Relaxed structures: RhAl5

In RhAl5, one Al atom in 20 (2-fold site) was replaced by Zn, Ge or Cd. All runs used one cell of 24 atoms, in which the atoms and the lattice relaxed.

Zn substituting for Al (2-fold site) in RhAl5 (I4/mcm), 1 in 20, relaxed in r2SCAN:
{"group": "P4/m", "cell": {"a": 6.348, "c": 9.731}, "sites": [["Al", "1b", 0, 0, 0.5], ["Al", "1c", 0.5, 0.5, 0], ["Al", "1d", 0.5, 0.5, 0.5], ["Al", "8l", 0.1513, 0.3419, 0.1438], ["Al", "8l", 0.1545, 0.6525, 0.3557], ["Rh", "2g", 0, 0, 0.2546], ["Rh", "2h", 0.5, 0.5, 0.2495], ["Zn", "1a", 0, 0, 0]]}

Zn substituting for Al (2-fold site) in RhAl5 (I4/mcm), 1 in 20, relaxed in PBEsol:
{"group": "P4/m", "cell": {"a": 6.309, "c": 9.784}, "sites": [["Al", "1b", 0, 0, 0.5], ["Al", "1c", 0.5, 0.5, 0], ["Al", "1d", 0.5, 0.5, 0.5], ["Al", "8l", 0.1512, 0.3416, 0.1426], ["Al", "8l", 0.1543, 0.6522, 0.3563], ["Rh", "2g", 0, 0, 0.2544], ["Rh", "2h", 0.5, 0.5, 0.2495], ["Zn", "1a", 0, 0, 0]]}

Zn substituting for Al (2-fold site) in RhAl5 (I4/mcm), 1 in 20, relaxed in HSE06:
{"group": "P4/m", "cell": {"a": 6.354, "c": 9.71}, "sites": [["Al", "1b", 0, 0, 0.5], ["Al", "1c", 0.5, 0.5, 0], ["Al", "1d", 0.5, 0.5, 0.5], ["Al", "8l", 0.1522, 0.3418, 0.1445], ["Al", "8l", 0.155, 0.6533, 0.3559], ["Rh", "2g", 0, 0, 0.2551], ["Rh", "2h", 0.5, 0.5, 0.2497], ["Zn", "1a", 0, 0, 0]]}

Ge substituting for Al (2-fold site) in RhAl5 (I4/mcm), 1 in 20, relaxed in r2SCAN:
{"group": "P4/m", "cell": {"a": 6.402, "c": 9.656}, "sites": [["Al", "1b", 0, 0, 0.5], ["Al", "1c", 0.5, 0.5, 0], ["Al", "1d", 0.5, 0.5, 0.5], ["Al", "8l", 0.153, 0.6539, 0.3564], ["Al", "8l", 0.1534, 0.3504, 0.1453], ["Ge", "1a", 0, 0, 0], ["Rh", "2g", 0, 0, 0.2495], ["Rh", "2h", 0.5, 0.5, 0.2501]]}

Ge substituting for Al (2-fold site) in RhAl5 (I4/mcm), 1 in 20, relaxed in PBEsol:
{"group": "P4/m", "cell": {"a": 6.363, "c": 9.708}, "sites": [["Al", "1b", 0, 0, 0.5], ["Al", "1c", 0.5, 0.5, 0], ["Al", "1d", 0.5, 0.5, 0.5], ["Al", "8l", 0.1528, 0.6537, 0.3569], ["Al", "8l", 0.1532, 0.3502, 0.1447], ["Ge", "1a", 0, 0, 0], ["Rh", "2g", 0, 0, 0.2495], ["Rh", "2h", 0.5, 0.5, 0.2501]]}

Ge substituting for Al (2-fold site) in RhAl5 (I4/mcm), 1 in 20, relaxed in HSE06:
{"group": "P4/m", "cell": {"a": 6.411, "c": 9.607}, "sites": [["Al", "1b", 0, 0, 0.5], ["Al", "1c", 0.5, 0.5, 0], ["Al", "1d", 0.5, 0.5, 0.5], ["Al", "8l", 0.154, 0.6547, 0.3565], ["Al", "8l", 0.1541, 0.3496, 0.1451], ["Ge", "1a", 0, 0, 0], ["Rh", "2g", 0, 0, 0.2492], ["Rh", "2h", 0.5, 0.5, 0.25]]}

Cd substituting for Al (2-fold site) in RhAl5 (I4/mcm), 1 in 20, relaxed in r2SCAN:
{"group": "P4/m", "cell": {"a": 6.363, "c": 9.888}, "sites": [["Al", "1b", 0, 0, 0.5], ["Al", "1c", 0.5, 0.5, 0], ["Al", "1d", 0.5, 0.5, 0.5], ["Al", "8l", 0.1523, 0.348, 0.1496], ["Al", "8l", 0.155, 0.6524, 0.3577], ["Cd", "1a", 0, 0, 0], ["Rh", "2g", 0, 0, 0.2623], ["Rh", "2h", 0.5, 0.5, 0.2499]]}

Cd substituting for Al (2-fold site) in RhAl5 (I4/mcm), 1 in 20, relaxed in PBEsol:
{"group": "P4/m", "cell": {"a": 6.322, "c": 9.937}, "sites": [["Al", "1b", 0, 0, 0.5], ["Al", "1c", 0.5, 0.5, 0], ["Al", "1d", 0.5, 0.5, 0.5], ["Al", "8l", 0.1521, 0.3476, 0.1481], ["Al", "8l", 0.155, 0.6522, 0.3583], ["Cd", "1a", 0, 0, 0], ["Rh", "2g", 0, 0, 0.2617], ["Rh", "2h", 0.5, 0.5, 0.2499]]}

Cd substituting for Al (2-fold site) in RhAl5 (I4/mcm), 1 in 20, relaxed in HSE06:
{"group": "P4/m", "cell": {"a": 6.366, "c": 9.861}, "sites": [["Al", "1b", 0, 0, 0.5], ["Al", "1c", 0.5, 0.5, 0], ["Al", "1d", 0.5, 0.5, 0.5], ["Al", "8l", 0.1527, 0.3475, 0.1503], ["Al", "8l", 0.1557, 0.6534, 0.3579], ["Cd", "1a", 0, 0, 0], ["Rh", "2g", 0, 0, 0.2627], ["Rh", "2h", 0.5, 0.5, 0.25]]}
